Relaxed surfaces of Zn2GeO4 (P4122)

Miller indices refer to the conventional cell with roughly a = 5.9 Å, c = 8.3 Å. A slab's termination, or an adsorbate's site, needn't be the most stable one. Unless it was free, the lattice is the bulk crystal's, which may come from another functional.

A (001) slab (16 Ge, 64 O and 32 Zn atoms), relaxed in r2SCAN:
112
Lattice="8.3995 0 0 0 8.3995 0 0 0 30.4841" pbc="T T F"
O 5.678 5.043 7.502
Zn 5.027 6.802 7.628
O 5.002 1.07 7.774
O 0.747 5.43 7.823
O 1.48 0.821 7.879
Zn 5.257 3.109 7.971
O 7.123 7.114 7.987
Zn 0.917 7.374 7.982
O 3.253 2.941 8.082
Ge 3.223 1.128 8.179
O 7.36 3.345 8.243
Ge 7.392 5.232 8.153
O 3.347 7.453 8.178
Zn 2.018 4.24 8.843
Zn 6.262 0.18 9.051
O 3.171 0.851 10.009
Zn 1.036 1.031 9.978
O 7.256 5.137 10.004
O 3.219 5.426 10.015
O 7.438 1.263 10.075
Ge 7.359 3.122 10.064
O 5.477 3.161 10.121
Ge 3.148 7.284 10.064
O 1.285 7.379 10.071
O 0.896 3.185 10.214
Zn 5.187 5.11 10.246
O 5.111 7.322 10.24
Zn 0.011 6.312 11.129
Zn 4.198 2.095 11.159
O 7.524 3.149 11.975
O 3.315 7.322 11.977
O 1.02 1.271 12.138
Ge 1.069 3.135 12.118
O 2.929 3.208 12.133
O 7.128 7.394 12.141
Zn 7.412 1.009 12.161
Zn 3.151 5.225 12.163
O 5.19 5.463 12.237
Ge 5.266 7.332 12.151
O 5.248 0.87 12.308
O 1.04 5.086 12.304
Zn 6.332 4.171 13.194
Zn 2.111 8.395 13.158
O 1.036 3.307 14.036
O 5.239 7.509 14.056
Ge 5.261 1.048 14.209
O 7.127 0.995 14.243
O 5.199 2.91 14.179
Zn 3.171 3.17 14.218
Ge 1.057 5.247 14.213
O 1.006 7.115 14.179
Zn 7.383 7.373 14.22
O 2.917 5.19 14.252
O 3.316 1.029 14.364
O 7.517 5.233 14.373
Zn 0.007 2.107 15.241
Zn 4.193 6.307 15.243
O 5.082 1.033 16.111
O 0.884 5.229 16.12
O 1.283 0.991 16.232
O 5.472 5.195 16.241
Ge 3.143 1.047 16.271
O 3.194 2.916 16.305
Zn 5.216 3.174 16.265
Ge 7.338 5.248 16.275
O 7.4 7.11 16.305
Zn 1.029 7.37 16.266
O 7.36 3.31 16.428
O 3.164 7.506 16.448
Zn 2.088 4.195 17.326
Zn 6.267 8.371 17.29
O 3.16 0.886 18.18
O 7.409 1.263 18.247
O 7.351 5.07 18.176
Zn 1.049 1.025 18.321
Ge 7.333 3.133 18.333
O 5.471 3.194 18.343
Zn 5.187 5.209 18.323
O 3.179 5.471 18.346
Ge 3.131 7.335 18.366
O 1.271 7.408 18.351
O 0.885 3.122 18.507
O 5.075 7.348 18.509
Zn 0.002 6.295 19.325
Zn 4.188 2.113 19.355
Zn 7.412 0.91 20.238
O 7.489 3.123 20.244
O 3.304 7.385 20.27
Ge 1.052 3.084 20.42
O 2.915 3.179 20.413
O 5.162 5.463 20.409
Ge 5.241 7.322 20.42
O 7.123 7.36 20.363
O 5.343 0.937 20.48
O 0.981 1.227 20.469
O 1.029 5.051 20.475
Zn 3.164 5.231 20.506
Zn 6.337 4.38 21.433
Zn 2.182 0.04 21.641
O 5.239 7.545 22.242
Ge 5.207 1.032 22.331
O 0.852 3.253 22.306
Ge 0.976 5.328 22.305
O 0.946 7.14 22.402
O 5.476 2.914 22.497
Zn 3.283 3.174 22.502
Zn 7.342 7.309 22.513
O 2.72 5.02 22.605
O 3.452 1.23 22.661
O 7.598 5.269 22.71
Zn 7.572 2.602 22.856
O 6.922 0.844 22.982

A (110) slab (12 Ge, 48 O and 24 Zn atoms), relaxed in r2SCAN:
84
Lattice="8.272 0 0 0 8.3995 0 0 0 26.5393" pbc="T T F"
O 3.865 0.738 7.595
Zn 5.1 2.002 7.712
O 5.903 7.397 7.841
O 0.25 1.114 7.884
O 2.193 2.819 7.917
O 4.178 5.484 7.931
Zn 6.222 5.41 8.026
Zn 0.185 3.129 8.051
O 2.255 7.537 8.111
Ge 2.024 1.019 8.188
O 6.236 3.275 8.203
O 8.187 5.072 8.236
Ge 4.118 7.262 8.186
Zn 3.089 4.223 8.943
Zn 7.274 8.354 8.874
O 2.143 1.012 10.015
Ge 8.267 5.239 10.046
O 4.152 7.424 10.006
O 6.172 1.289 10.066
Ge 6.217 3.172 10.138
O 8.208 7.106 10.127
Zn 2.004 7.328 10.132
O 8.099 3.272 10.185
O 6.348 5.073 10.179
Zn 4.132 0.98 10.335
O 4.304 3.152 10.26
O 1.899 5.201 10.253
Zn 1.035 2.113 11.218
Zn 5.186 6.277 11.217
O 0.163 5.241 12.035
O 6.039 3.145 12.071
Zn 6.236 1.021 12.162
Ge 4.138 3.163 12.243
O 2.243 3.308 12.216
O 3.968 5.082 12.21
Ge 2.058 5.242 12.208
O 2.082 7.107 12.165
Zn 8.245 7.348 12.156
O 4.14 1.293 12.271
O 0.019 0.962 12.427
O 6.172 7.414 12.459
Zn 7.229 4.237 13.245
Zn 3.093 8.362 13.294
O 4.155 3.238 14.112
O 2.036 5.185 14.08
O 6.379 0.891 14.323
Ge 0.002 1.037 14.296
O 0.004 2.907 14.268
Ge 6.194 7.357 14.331
O 8.104 7.517 14.329
Zn 2.1 3.178 14.377
Zn 4.109 5.251 14.383
O 6.218 5.492 14.375
O 1.903 1.055 14.468
O 4.299 7.358 14.504
Zn 5.171 2.087 15.321
Zn 1.05 6.322 15.322
Zn 8.268 3.22 16.205
O 0.168 1.048 16.279
O 6.035 7.399 16.287
O 3.963 0.928 16.355
Ge 2.081 1.028 16.401
Zn 6.14 5.271 16.407
O 4.072 5.493 16.412
O 2.212 7.526 16.361
O 2.036 2.911 16.473
O 6.279 3.188 16.524
O 0.016 5.176 16.534
Ge 4.131 7.36 16.493
Zn 7.225 8.376 17.596
Zn 3.138 4.245 17.665
O 2.1 0.925 18.336
O 4.051 7.527 18.304
Ge 6.16 3.181 18.351
O 6.391 5.062 18.428
Ge 8.254 5.337 18.353
Zn 4.321 1.07 18.488
Zn 2.086 7.19 18.513
O 6.329 1.381 18.623
O 0.042 7.116 18.609
O 4.386 3.086 18.656
O 1.767 5.202 18.699
Zn 0.964 2.197 18.827
O 8.001 3.461 18.944

A (112) slab (16 Ge, 64 O and 32 Zn atoms), relaxed in r2SCAN:
112
Lattice="8.3995 0 0 0 11.7889 0 0 0 25.7604" pbc="T T F"
O 5.535 9.62 6.905
O 0.529 9.649 7.059
Zn 2.953 0.998 7.164
O 0.989 0.609 7.251
Ge 7.149 9.55 7.439
O 4.592 1.756 7.583
O 2.029 2.886 7.748
Zn 4.178 9.412 8.346
O 2.887 10.985 8.309
Zn 6.029 0.778 8.434
Zn 4.06 3.462 8.38
O 7.437 8.063 8.4
Ge 1.017 10.929 8.368
Ge 0.768 1.963 8.546
O 3.167 5.17 8.498
O 3.049 7.871 8.507
Zn 1.12 8.07 8.513
O 7.368 10.988 8.534
O 7.409 2.187 8.591
Zn 1.24 4.806 8.59
O 7.598 4.891 8.609
Zn 6.587 6.431 8.863
Ge 3.15 6.504 9.749
O 1.088 0.603 9.755
O 1.234 6.527 9.825
O 0.973 9.694 9.783
O 0.772 3.317 9.943
O 5.431 3.556 9.896
Ge 7.274 3.587 9.875
Zn 3.106 0.397 9.984
O 5.083 6.643 10.01
O 5.09 0.41 10.136
O 5.238 9.464 10.178
Zn 7.434 9.508 10.179
O 3.144 5.176 11.193
Zn 5.149 2.094 11.35
O 3.295 7.836 11.254
Zn 8.344 0.636 11.442
O 7.248 2.275 11.422
Zn 2.073 3.549 11.432
O 7.286 4.79 11.379
Zn 5.128 4.979 11.419
Zn 0.002 6.45 11.371
Ge 5.208 7.958 11.403
O 7.094 7.951 11.376
Zn 2.082 9.369 11.433
Ge 5.216 10.899 11.45
O 3.135 1.882 11.531
O 7.08 10.926 11.568
O 3.25 10.961 11.59
O 5.15 6.647 12.733
O 5.2 9.403 12.676
O 5.009 0.44 12.801
O 5.415 3.562 12.846
Zn 3.099 6.458 12.782
O 1.215 0.521 12.914
Ge 3.08 0.575 12.904
Ge 7.28 3.508 12.856
O 0.809 3.642 12.96
O 0.95 9.225 13.027
Zn 7.299 9.414 12.978
O 1.001 6.469 13.084
O 7.335 2.2 14.229
O 2.88 4.946 14.193
O 7.45 4.911 14.171
Zn 6.273 0.534 14.328
O 3.048 1.808 14.339
Zn 4.144 3.447 14.318
Ge 1.016 4.973 14.311
Zn 6.282 6.502 14.327
Zn 0.928 10.892 14.342
Zn 0.949 1.989 14.41
Ge 1.008 7.913 14.357
O 2.894 7.92 14.384
Zn 4.202 9.422 14.389
O 3.086 11.081 14.382
O 7.495 8.036 14.506
O 7.344 10.695 14.567
O 0.89 3.673 15.624
O 1.038 6.407 15.583
Zn 3.234 6.364 15.581
O 4.972 0.766 15.818
Zn 7.305 3.686 15.776
O 0.884 9.228 15.75
O 1.232 0.527 15.865
Ge 3.074 0.496 15.885
O 5.434 9.345 15.935
O 5.288 3.479 16.006
O 5.173 6.177 15.977
Ge 7.35 9.367 16.011
Zn 2.387 9.44 16.897
O 3.209 1.895 17.169
Ge 4.968 2.12 17.214
O 3.168 4.884 17.227
Zn 5.32 7.802 17.248
O 3.399 10.981 17.152
Zn 5.439 11.066 17.17
Zn 1.829 3.305 17.327
O 7.249 8.001 17.254
O 7.367 10.701 17.263
Zn 8.26 0.621 17.38
Ge 5.216 4.942 17.392
Zn 8.378 6.459 17.414
O 3.237 7.809 17.36
O 7.086 4.887 17.451
O 6.229 1.197 18.012
O 0.392 2.326 18.177
Ge 2.949 6.321 18.321
O 5.189 3.474 18.51
Zn 7.153 3.084 18.596
O 4.729 6.223 18.701
O 1.335 6.252 18.855

A (001) slab (24 Ge, 96 O and 48 Zn atoms), relaxed in r2SCAN with the first 62 atoms held:
168
Lattice="8.3995 0 0 0 8.3995 0 0 0 38.7561" pbc="T T F"
O 3.317 1.035 14.376
O 7.517 5.235 14.376
Zn 0 2.109 15.242
Zn 4.2 6.308 15.242
O 5.083 1.035 16.108
O 0.883 5.235 16.108
O 1.284 0.998 16.248
O 5.484 5.198 16.248
Ge 3.144 1.056 16.276
O 3.201 2.915 16.304
Zn 5.225 3.175 16.276
Ge 7.344 5.256 16.276
O 7.401 7.115 16.304
Zn 1.025 7.375 16.276
O 7.364 3.317 16.444
O 3.165 7.517 16.444
Zn 6.291 0 17.31
Zn 2.091 4.2 17.31
O 3.165 0.883 18.176
O 7.364 5.083 18.176
Zn 1.025 1.025 18.344
O 7.401 1.284 18.316
Ge 7.344 3.144 18.344
Zn 5.225 5.225 18.344
O 3.201 5.484 18.316
Ge 3.144 7.344 18.344
O 5.484 3.201 18.372
O 1.284 7.401 18.372
O 0.883 3.165 18.512
O 5.083 7.364 18.512
Zn 4.2 2.091 19.378
Zn 0 6.291 19.378
O 7.517 3.165 20.244
O 3.317 7.364 20.244
Zn 7.375 1.025 20.412
O 0.998 1.284 20.44
Ge 1.056 3.144 20.412
O 2.915 3.201 20.384
Zn 3.175 5.225 20.412
O 5.198 5.484 20.44
Ge 5.256 7.344 20.412
O 7.115 7.401 20.384
O 5.235 0.883 20.58
O 1.035 5.083 20.58
Zn 2.109 0 21.446
Zn 6.308 4.2 21.446
O 1.035 3.317 22.312
O 5.235 7.517 22.312
O 7.115 0.998 22.508
Ge 5.256 1.056 22.48
O 5.198 2.915 22.452
Zn 3.175 3.175 22.48
O 2.915 5.198 22.508
Ge 1.056 5.256 22.48
O 0.998 7.115 22.452
Zn 7.375 7.375 22.48
O 3.317 1.035 22.648
O 7.517 5.235 22.648
Zn 0 2.109 23.514
Zn 4.2 6.308 23.514
O 5.083 1.035 24.38
O 0.883 5.235 24.38
O 5.677 5.045 7.509
Zn 5.029 6.806 7.633
O 5.003 1.072 7.777
O 0.748 5.432 7.828
O 1.48 0.823 7.882
Zn 5.258 3.111 7.975
O 7.123 7.116 7.991
Zn 0.919 7.376 7.985
O 3.254 2.942 8.086
Ge 3.224 1.129 8.182
O 7.362 3.348 8.246
Ge 7.393 5.234 8.157
O 3.348 7.456 8.181
Zn 2.019 4.242 8.847
Zn 6.263 0.183 9.055
O 3.171 0.854 10.012
Zn 1.037 1.034 9.982
O 7.257 5.139 10.008
O 3.22 5.429 10.018
O 7.439 1.266 10.079
Ge 7.36 3.125 10.067
O 5.478 3.163 10.125
Ge 3.149 7.287 10.068
O 1.286 7.382 10.075
O 0.897 3.187 10.218
Zn 5.188 5.113 10.249
O 5.111 7.326 10.243
Zn 0.012 6.316 11.131
Zn 4.198 2.098 11.162
O 7.526 3.151 11.978
O 3.316 7.325 11.981
O 1.022 1.274 12.142
Ge 1.07 3.137 12.122
O 2.93 3.21 12.137
O 7.129 7.398 12.143
Zn 7.413 1.012 12.164
Zn 3.153 5.227 12.165
O 5.191 5.467 12.239
Ge 5.267 7.336 12.153
O 5.247 0.874 12.311
O 1.041 5.089 12.305
Zn 2.115 0.001 13.165
Zn 6.333 4.175 13.197
O 1.036 3.309 14.039
O 5.24 7.513 14.056
O 7.128 0.999 14.244
Ge 5.262 1.052 14.213
O 5.203 2.915 14.183
Zn 3.175 3.175 14.22
Ge 1.058 5.253 14.21
O 1.007 7.122 14.18
Zn 7.384 7.377 14.221
O 2.919 5.194 14.254
O 1.28 0.995 24.502
Ge 3.142 1.053 24.546
Zn 5.215 3.177 24.535
O 5.471 5.198 24.513
Ge 7.338 5.252 24.543
Zn 1.025 7.375 24.537
O 3.193 2.922 24.576
O 7.397 7.114 24.573
O 7.359 3.314 24.7
O 3.164 7.509 24.717
Zn 2.084 4.201 25.591
Zn 6.266 8.375 25.559
O 7.352 5.073 26.445
O 3.159 0.889 26.452
O 7.408 1.267 26.517
Zn 1.047 1.028 26.591
Ge 7.333 3.136 26.603
O 5.471 3.198 26.613
Zn 5.186 5.212 26.592
O 3.178 5.473 26.615
Ge 3.13 7.336 26.634
O 1.27 7.41 26.619
O 0.884 3.126 26.775
O 5.074 7.351 26.778
Zn 4.188 2.117 27.625
Zn 0.001 6.298 27.594
Zn 7.412 0.913 28.507
O 7.488 3.126 28.513
O 3.303 7.387 28.538
O 7.121 7.363 28.631
O 5.342 0.939 28.748
O 0.98 1.229 28.738
Ge 1.051 3.087 28.688
O 2.914 3.182 28.681
O 1.029 5.053 28.744
O 5.161 5.466 28.677
Ge 5.24 7.325 28.689
Zn 3.162 5.234 28.774
Zn 6.336 4.383 29.702
Zn 2.181 0.042 29.91
O 5.238 7.547 30.51
Ge 5.207 1.035 30.599
O 0.851 3.256 30.575
Ge 0.975 5.329 30.574
O 0.946 7.142 30.67
O 5.477 2.916 30.765
Zn 3.281 3.176 30.771
Zn 7.341 7.311 30.781
O 3.452 1.232 30.928
O 2.72 5.022 30.874
O 7.597 5.272 30.979
Zn 7.57 2.606 31.123
O 6.922 0.846 31.247
